Relaxed structures from a DFT study of TiI4 adsorbed on bare cubic TaN(100), distorted

They can include metastable forms and reference structures, such as a clean host or a free molecule. Learned potentials proposed many of the starting structures, and made any amorphous part.

A slab (4 I, 48 N, 48 Ta and 1 Ti atoms), relaxed in r2SCAN+rVV10 with the first 32 atoms held:
101
Lattice="12.4087 0 0 0 12.4087 0 0 0 26" pbc="T T F"
N 0 0 5
N 3.102 0 5
N 6.204 0 5
N 9.306 0 5
Ta 1.551 1.551 5
Ta 4.653 1.551 5
Ta 7.755 1.551 5
Ta 10.858 1.551 5
N 0 3.102 5
N 3.102 3.102 5
N 6.204 3.102 5
N 9.306 3.102 5
Ta 1.551 4.653 5
Ta 4.653 4.653 5
Ta 7.755 4.653 5
Ta 10.858 4.653 5
N 0 6.204 5
N 3.102 6.204 5
N 6.204 6.204 5
N 9.306 6.204 5
Ta 1.551 7.755 5
Ta 4.653 7.755 5
Ta 7.755 7.755 5
Ta 10.858 7.755 5
N 0 9.306 5
N 3.102 9.306 5
N 6.204 9.306 5
N 9.306 9.306 5
Ta 1.551 10.858 5
Ta 4.653 10.858 5
Ta 7.755 10.858 5
Ta 10.858 10.858 5
Ta 6.364 0.009 7.102
N 10.896 1.383 7.098
N 7.769 1.722 7.128
N 1.59 1.756 7.063
Ta 6.048 3.102 7.142
N 1.59 4.448 7.062
N 7.769 4.482 7.127
N 10.897 4.821 7.098
Ta 6.364 6.196 7.102
N 4.675 7.589 7.136
N 10.91 7.557 7.102
N 1.475 7.926 7.105
N 7.748 7.932 7.139
Ta 6.055 9.306 7.112
N 1.475 10.687 7.105
N 7.748 10.682 7.139
N 4.675 11.024 7.136
N 10.91 11.056 7.101
Ta 0.209 0.046 7.186
Ta 2.961 0.012 7.219
N 4.679 1.371 7.154
Ta 3.309 3.102 7.207
Ta 9.47 3.102 7.205
Ta 12.257 3.102 7.178
N 4.679 4.833 7.156
Ta 0.208 6.159 7.186
Ta 2.961 6.192 7.218
Ta 9.222 6.207 7.218
Ta 3.179 9.306 7.217
Ta 9.453 9.307 7.162
Ta 12.18 9.307 7.154
Ta 9.222 12.406 7.218
Ta 7.888 1.446 9.229
Ta 10.731 1.482 9.228
Ta 10.731 4.723 9.227
Ta 7.889 4.76 9.229
Ta 7.889 7.654 9.23
Ta 10.747 7.674 9.219
Ta 1.688 7.877 9.232
Ta 4.527 7.883 9.245
Ta 1.689 10.736 9.233
Ta 4.528 10.73 9.246
Ta 10.747 10.939 9.219
Ta 7.889 10.958 9.231
Ta 1.507 1.403 9.258
N 6.339 3.102 9.308
N 12.364 3.102 9.32
Ta 1.506 4.802 9.258
N 6.251 6.241 9.292
N 6.251 12.372 9.293
Ta 4.663 1.651 9.412
N 2.934 3.102 9.396
Ta 4.663 4.552 9.412
N 3.165 6.235 9.448
N 12.382 6.302 9.369
N 6.207 9.306 9.351
N 12.373 9.307 9.355
N 12.382 12.311 9.367
N 3.165 12.378 9.448
N 9.279 9.307 9.547
N 9.301 3.103 9.554
N 9.325 6.216 9.912
N 9.325 12.398 9.911
N 3.102 9.306 9.992
Ti 3.278 3.102 11.384
I 1.274 1.185 12.116
I 1.274 5.018 12.117
I 5.152 1.2 12.161
I 5.153 5.004 12.16

A slab (4 I, 48 N, 48 Ta and 1 Ti atoms), relaxed in r2SCAN+rVV10 with the first 32 atoms held:
101
Lattice="12.4087 0 0 0 12.4087 0 0 0 26" pbc="T T F"
N 0 0 5
N 3.102 0 5
N 6.204 0 5
N 9.306 0 5
Ta 1.551 1.551 5
Ta 4.653 1.551 5
Ta 7.755 1.551 5
Ta 10.858 1.551 5
N 0 3.102 5
N 3.102 3.102 5
N 6.204 3.102 5
N 9.306 3.102 5
Ta 1.551 4.653 5
Ta 4.653 4.653 5
Ta 7.755 4.653 5
Ta 10.858 4.653 5
N 0 6.204 5
N 3.102 6.204 5
N 6.204 6.204 5
N 9.306 6.204 5
Ta 1.551 7.755 5
Ta 4.653 7.755 5
Ta 7.755 7.755 5
Ta 10.858 7.755 5
N 0 9.306 5
N 3.102 9.306 5
N 6.204 9.306 5
N 9.306 9.306 5
Ta 1.551 10.858 5
Ta 4.653 10.858 5
Ta 7.755 10.858 5
Ta 10.858 10.858 5
Ta 9.146 0.053 7.1
N 4.592 1.365 7.102
N 10.85 1.474 7.103
N 7.726 1.747 7.144
N 1.5 1.773 7.065
N 1.497 4.437 7.068
N 7.647 4.479 7.143
N 4.61 4.826 7.101
N 10.973 4.765 7.077
Ta 9.215 6.071 7.122
N 4.588 7.563 7.106
N 10.822 7.561 7.139
N 1.631 7.947 7.109
N 7.815 7.861 7.126
Ta 9.475 9.307 7.101
N 1.606 10.696 7.111
N 7.787 10.693 7.133
N 4.598 11.044 7.102
N 10.822 11.053 7.145
Ta 0.122 0.043 7.228
Ta 6.28 0.005 7.214
Ta 2.872 0.052 7.154
Ta 3.251 3.105 7.167
Ta 6.009 3.094 7.209
Ta 9.405 3.177 7.205
Ta 0.17 6.2 7.205
Ta 2.885 6.159 7.168
Ta 6.269 6.201 7.239
Ta 3.322 9.303 7.154
Ta 6.063 9.29 7.171
Ta 12.32 9.313 7.21
Ta 12.264 3.094 7.479
Ta 4.764 1.478 9.231
Ta 7.597 1.46 9.242
Ta 4.764 4.714 9.235
Ta 7.609 4.729 9.248
Ta 7.642 7.628 9.223
Ta 4.781 7.677 9.22
Ta 1.419 7.889 9.227
Ta 10.999 7.883 9.246
Ta 1.407 10.739 9.232
Ta 4.775 10.938 9.214
Ta 7.624 10.979 9.227
Ta 1.573 1.416 9.292
N 3.12 3.097 9.318
Ta 1.589 4.806 9.282
N 3.122 6.305 9.34
N 9.276 6.255 9.323
N 9.316 9.3 9.335
Ta 10.984 10.714 9.251
N 3.111 12.315 9.323
N 9.259 12.371 9.304
Ta 10.788 1.568 9.383
N 9.132 3.077 9.39
Ta 10.736 4.618 9.353
N 12.355 6.242 9.444
N 3.145 9.316 9.351
N 6.259 9.302 9.518
N 12.339 12.357 9.472
N 0.078 3.123 9.598
N 6.184 3.099 9.581
N 6.18 6.208 9.915
N 6.173 12.399 9.927
N 12.407 9.305 10.008
Ti 12.348 3.086 11.48
I 1.893 1.169 12.138
I 1.893 5.023 12.138
I 10.44 1.182 12.172
I 10.429 4.984 12.162

A slab (4 I, 48 N, 48 Ta and 1 Ti atoms), relaxed in r2SCAN+rVV10 with the first 32 atoms held:
101
Lattice="12.4087 0 0 0 12.4087 0 0 0 26" pbc="T T F"
N 0 0 5
N 3.102 0 5
N 6.204 0 5
N 9.306 0 5
Ta 1.551 1.551 5
Ta 4.653 1.551 5
Ta 7.755 1.551 5
Ta 10.858 1.551 5
N 0 3.102 5
N 3.102 3.102 5
N 6.204 3.102 5
N 9.306 3.102 5
Ta 1.551 4.653 5
Ta 4.653 4.653 5
Ta 7.755 4.653 5
Ta 10.858 4.653 5
N 0 6.204 5
N 3.102 6.204 5
N 6.204 6.204 5
N 9.306 6.204 5
Ta 1.551 7.755 5
Ta 4.653 7.755 5
Ta 7.755 7.755 5
Ta 10.858 7.755 5
N 0 9.306 5
N 3.102 9.306 5
N 6.204 9.306 5
N 9.306 9.306 5
Ta 1.551 10.858 5
Ta 4.653 10.858 5
Ta 7.755 10.858 5
Ta 10.858 10.858 5
Ta 2.892 0.025 7.138
N 4.65 1.342 7.103
N 10.812 1.389 7.113
N 1.561 1.744 7.114
N 7.772 1.691 7.135
Ta 3.295 3.068 7.139
Ta 9.428 3.136 7.126
N 1.555 4.453 7.101
N 7.719 4.468 7.147
N 4.6 4.812 7.111
N 10.891 4.822 7.126
Ta 2.873 6.196 7.136
Ta 9.167 6.155 7.106
N 4.598 7.557 7.1
N 10.838 7.618 7.13
N 1.595 7.945 7.093
N 7.783 7.894 7.141
Ta 3.32 9.316 7.127
Ta 9.444 9.35 7.13
N 1.606 10.707 7.085
N 7.721 10.667 7.148
N 4.644 11.047 7.11
Ta 9.164 12.35 7.118
Ta 0.16 -0.001 7.181
Ta 6.045 3.081 7.215
Ta 0.155 6.232 7.247
Ta 6.275 6.192 7.23
Ta 6.046 9.294 7.229
N 10.885 11.013 7.158
Ta 12.306 3.079 7.29
Ta 12.369 9.33 7.301
Ta 6.298 12.383 7.292
Ta 4.737 1.543 9.215
Ta 7.645 1.456 9.233
Ta 10.938 1.658 9.212
Ta 10.891 4.574 9.219
Ta 1.449 4.659 9.21
Ta 4.775 4.717 9.226
Ta 7.624 4.749 9.244
Ta 7.625 7.633 9.245
Ta 4.769 7.678 9.22
Ta 7.643 10.949 9.245
N 3.143 3.142 9.31
N 3.095 6.185 9.31
Ta 1.46 7.797 9.338
Ta 10.945 7.853 9.252
N 3.141 9.243 9.256
Ta 4.697 10.838 9.312
N 3.054 12.404 9.259
N 9.301 12.403 9.332
N 12.382 0.036 9.424
Ta 1.443 1.622 9.357
N 9.27 3.095 9.391
N 9.293 6.206 9.36
N 9.292 9.298 9.351
Ta 1.451 10.772 9.382
Ta 10.978 10.761 9.368
N 12.305 6.182 9.529
N 6.235 3.097 9.582
N 6.258 9.28 9.562
N 6.144 0.005 9.74
N 12.384 3.171 9.675
N 6.179 6.194 9.923
N 12.29 9.141 10.171
Ti 0.753 9.847 11.731
I 1.731 1.709 12.139
I 3.722 10.624 12.117
I 1.72 7.287 12.245
I 10.84 11.162 12.334

The free adsorbate (4 I and 1 Ti atoms), relaxed in r2SCAN+rVV10:
5
pbc="F F F"
Ti 0 0 -0.001
I -1.861 -1.861 -0.024
I 1.86 -1.861 0.024
I -1.86 1.86 -0.023
I 1.861 1.861 0.023

A slab (4 I, 48 N, 48 Ta and 1 Ti atoms), relaxed in rev-vdW-DF2 with the first 32 atoms held:
101
Lattice="12.4534 0 0 0 12.4534 0 0 0 26.0936" pbc="T T F"
N 0 0 5.018
N 3.113 0 5.018
N 6.226 0 5.018
N 9.339 0 5.018
Ta 1.557 1.557 5.018
Ta 4.67 1.557 5.018
Ta 7.783 1.557 5.018
Ta 10.897 1.557 5.018
N 0 3.113 5.018
N 3.113 3.113 5.018
N 6.226 3.113 5.018
N 9.339 3.113 5.018
Ta 1.557 4.67 5.018
Ta 4.67 4.67 5.018
Ta 7.783 4.67 5.018
Ta 10.897 4.67 5.018
N 0 6.226 5.018
N 3.113 6.226 5.018
N 6.226 6.226 5.018
N 9.339 6.226 5.018
Ta 1.557 7.783 5.018
Ta 4.67 7.783 5.018
Ta 7.783 7.783 5.018
Ta 10.897 7.783 5.018
N 0 9.339 5.018
N 3.113 9.339 5.018
N 6.226 9.339 5.018
N 9.339 9.339 5.018
Ta 1.557 10.897 5.018
Ta 4.67 10.897 5.018
Ta 7.783 10.897 5.018
Ta 10.897 10.897 5.018
Ta 6.376 0.002 7.147
N 10.923 1.392 7.144
N 1.585 1.748 7.11
N 1.585 4.478 7.109
N 10.924 4.835 7.144
Ta 6.376 6.225 7.147
N 10.933 7.593 7.145
N 1.511 7.948 7.145
N 1.511 10.732 7.145
N 10.933 11.086 7.144
Ta 0.194 0.031 7.194
Ta 2.985 0.019 7.248
Ta 9.244 0.002 7.246
N 4.688 1.385 7.158
N 7.783 1.722 7.152
Ta 6.066 3.113 7.188
Ta 9.477 3.113 7.242
Ta 12.316 3.113 7.197
N 7.783 4.504 7.151
N 4.688 4.842 7.16
Ta 0.193 6.196 7.194
Ta 2.985 6.208 7.247
Ta 9.244 6.225 7.246
N 4.684 7.622 7.162
N 7.784 7.954 7.162
Ta 3.203 9.339 7.249
Ta 6.089 9.339 7.158
Ta 9.476 9.341 7.21
Ta 12.262 9.341 7.179
N 7.784 10.728 7.162
N 4.684 11.058 7.162
Ta 3.283 3.113 7.278
Ta 1.518 1.426 9.32
Ta 7.884 1.483 9.262
Ta 10.788 1.543 9.269
Ta 7.885 4.744 9.262
Ta 10.788 4.686 9.268
Ta 1.516 4.801 9.32
N 6.258 6.267 9.347
Ta 7.889 7.724 9.263
Ta 10.81 7.759 9.259
Ta 1.664 7.874 9.269
Ta 4.57 7.893 9.279
Ta 1.665 10.806 9.27
Ta 4.571 10.787 9.28
Ta 10.81 10.921 9.259
Ta 7.889 10.955 9.264
N 6.258 12.412 9.348
Ta 4.683 1.608 9.411
N 6.333 3.113 9.379
N 12.406 3.113 9.386
Ta 4.683 4.618 9.411
N 12.421 6.31 9.389
N 6.244 9.339 9.421
N 12.417 9.341 9.438
N 12.421 12.37 9.387
N 2.992 3.113 9.469
N 3.162 6.271 9.494
N 3.162 12.409 9.494
N 9.323 3.114 9.639
N 9.317 9.341 9.63
N 9.368 6.238 9.786
N 9.368 12.443 9.785
N 3.103 9.339 9.909
Ti 3.191 3.113 11.44
I 1.238 1.197 12.169
I 5.088 1.219 12.191
I 1.238 5.028 12.171
I 5.089 5.007 12.19

A slab (4 I, 48 N, 48 Ta and 1 Ti atoms), relaxed in vdW-DF2 with the first 32 atoms held:
101
Lattice="12.7711 0 0 0 12.7711 0 0 0 26.7592" pbc="T T F"
N 0 0 5.146
N 3.193 0 5.146
N 6.385 0 5.146
N 9.578 0 5.146
Ta 1.596 1.596 5.146
Ta 4.789 1.596 5.146
Ta 7.981 1.596 5.146
Ta 11.175 1.596 5.146
N 0 3.193 5.146
N 3.193 3.193 5.146
N 6.385 3.193 5.146
N 9.578 3.193 5.146
Ta 1.596 4.789 5.146
Ta 4.789 4.789 5.146
Ta 7.981 4.789 5.146
Ta 11.175 4.789 5.146
N 0 6.385 5.146
N 3.193 6.385 5.146
N 6.385 6.385 5.146
N 9.578 6.385 5.146
Ta 1.596 7.981 5.146
Ta 4.789 7.981 5.146
Ta 7.981 7.981 5.146
Ta 11.175 7.981 5.146
N 0 9.578 5.146
N 3.193 9.578 5.146
N 6.385 9.578 5.146
N 9.578 9.578 5.146
Ta 1.596 11.175 5.146
Ta 4.789 11.175 5.146
Ta 7.981 11.175 5.146
Ta 11.175 11.175 5.146
N 4.7 1.554 7.244
N 4.7 4.831 7.246
Ta 6.494 0.142 7.33
N 11.255 1.423 7.318
N 1.68 1.833 7.27
N 1.68 4.553 7.269
N 11.255 4.962 7.318
Ta 6.494 6.245 7.33
N 11.258 7.791 7.321
N 7.918 8.096 7.338
N 1.533 8.158 7.329
Ta 6.2 9.578 7.306
N 1.533 10.998 7.329
N 7.918 11.062 7.338
N 11.258 11.365 7.32
Ta 3.041 0.041 7.441
Ta 0.258 0.058 7.37
N 8.066 1.794 7.416
Ta 9.779 3.193 7.43
Ta 12.647 3.193 7.387
N 8.066 4.591 7.415
Ta 0.257 6.328 7.37
Ta 3.041 6.345 7.44
N 4.843 7.762 7.377
Ta 3.286 9.578 7.446
Ta 9.743 9.579 7.378
Ta 12.539 9.579 7.362
N 4.843 11.395 7.377
Ta 9.531 0.017 7.464
Ta 6.27 3.193 7.533
Ta 9.531 6.368 7.464
Ta 3.33 3.193 7.826
Ta 11.059 1.526 9.538
Ta 11.059 4.861 9.537
Ta 8.129 7.806 9.517
Ta 11.038 7.866 9.515
Ta 1.752 8.129 9.518
Ta 1.753 11.028 9.519
Ta 8.129 11.349 9.518
Ta 11.038 11.29 9.515
Ta 1.561 1.435 9.612
Ta 8.195 1.534 9.58
N 0.032 3.193 9.578
Ta 8.196 4.853 9.58
Ta 1.56 4.951 9.612
N 6.472 6.427 9.61
N 12.762 6.476 9.58
Ta 4.629 8.145 9.55
N 6.331 9.578 9.567
N 12.752 9.579 9.579
Ta 4.63 11.011 9.551
N 6.472 12.73 9.61
N 12.762 12.68 9.578
Ta 5.011 1.558 9.671
Ta 5.011 4.827 9.671
N 3.272 6.424 9.731
N 9.518 9.579 9.735
N 3.272 12.733 9.731
N 6.603 3.193 9.762
N 9.633 3.194 9.913
N 3.212 3.193 9.977
N 9.627 6.393 10.277
N 3.196 9.578 10.339
N 9.627 12.764 10.276
Ti 3.235 3.193 11.898
I 1.234 1.205 12.544
I 1.235 5.179 12.545
I 5.22 1.23 12.597
I 5.221 5.156 12.596

A slab (48 N and 48 Ta atoms), relaxed in rev-vdW-DF2 with the first 32 atoms held:
96
Lattice="12.4534 0 0 0 12.4534 0 0 0 26.0936" pbc="T T F"
N 0 0 5.018
N 3.113 0 5.018
N 6.226 0 5.018
N 9.339 0 5.018
Ta 1.557 1.557 5.018
Ta 4.67 1.557 5.018
Ta 7.783 1.557 5.018
Ta 10.897 1.557 5.018
N 0 3.113 5.018
N 3.113 3.113 5.018
N 6.226 3.113 5.018
N 9.339 3.113 5.018
Ta 1.557 4.67 5.018
Ta 4.67 4.67 5.018
Ta 7.783 4.67 5.018
Ta 10.897 4.67 5.018
N 0 6.226 5.018
N 3.113 6.226 5.018
N 6.226 6.226 5.018
N 9.339 6.226 5.018
Ta 1.557 7.783 5.018
Ta 4.67 7.783 5.018
Ta 7.783 7.783 5.018
Ta 10.897 7.783 5.018
N 0 9.339 5.018
N 3.113 9.339 5.018
N 6.226 9.339 5.018
N 9.339 9.339 5.018
Ta 1.557 10.897 5.018
Ta 4.67 10.897 5.018
Ta 7.783 10.897 5.018
Ta 10.897 10.897 5.018
N 10.92 1.375 7.15
N 1.532 4.489 7.149
N 10.921 4.851 7.15
N 10.92 7.602 7.15
N 1.532 7.964 7.15
N 1.532 10.716 7.15
N 10.92 11.078 7.149
Ta 0.183 0.001 7.177
Ta 2.983 0 7.241
Ta 6.371 0 7.162
N 4.68 1.387 7.164
N 1.532 1.737 7.15
N 7.774 1.726 7.165
Ta 6.082 3.113 7.161
Ta 9.47 3.113 7.24
Ta 12.271 3.113 7.176
N 7.774 4.501 7.164
N 4.68 4.839 7.166
Ta 0.181 6.227 7.177
Ta 2.983 6.226 7.24
Ta 6.371 6.227 7.162
N 4.678 7.614 7.164
N 7.774 7.953 7.165
Ta 6.081 9.339 7.162
Ta 9.469 9.341 7.239
Ta 12.27 9.341 7.176
N 7.774 10.728 7.165
N 4.678 11.066 7.164
Ta 9.236 0 7.26
Ta 3.217 3.113 7.26
Ta 9.236 6.227 7.26
Ta 3.216 9.339 7.26
Ta 7.876 1.478 9.273
Ta 10.811 1.546 9.265
Ta 1.641 1.568 9.264
Ta 4.574 1.635 9.274
Ta 4.574 4.591 9.274
Ta 1.64 4.66 9.264
Ta 7.877 4.749 9.273
Ta 10.811 4.683 9.264
Ta 7.877 7.707 9.273
Ta 1.641 7.796 9.264
Ta 10.812 7.771 9.264
Ta 4.576 7.861 9.273
Ta 4.577 10.819 9.274
Ta 1.642 10.884 9.265
Ta 10.812 10.909 9.264
Ta 7.877 10.973 9.274
N 0.028 -0.001 9.429
N 6.225 0 9.414
N 6.227 3.113 9.412
N 12.425 3.113 9.43
N 0.028 6.227 9.431
N 6.225 6.227 9.413
N 6.229 9.339 9.414
N 12.425 9.341 9.43
N 3.144 0 9.623
N 9.307 3.114 9.622
N 3.144 6.227 9.623
N 9.309 9.341 9.624
N 9.38 0 9.767
N 3.071 3.113 9.769
N 9.38 6.228 9.768
N 3.074 9.339 9.768
